Relaxed crystal structures

Ti4C3 (C2/m), relaxed in r2SCAN:
{"group": "C2/m", "cell": {"a": 10.114, "b": 3.081, "c": 5.297, "beta": 100.28}, "sites": [["Ti", "4i", 0.3751, 0, 0.1114], ["Ti", "4i", 0.1353, 0, 0.3645], ["C", "2a", 0, 0, 0], ["C", "4i", 0.249, 0, 0.7456]]}

Ti3GaC (Pm-3m), relaxed in PBEsol:
{"group": "Pm-3m", "cell": {"a": 4.118}, "sites": [["Ga", "1a", 0, 0, 0], ["C", "1b", 0.5, 0.5, 0.5], ["Ti", "3c", 0, 0.5, 0.5]]}
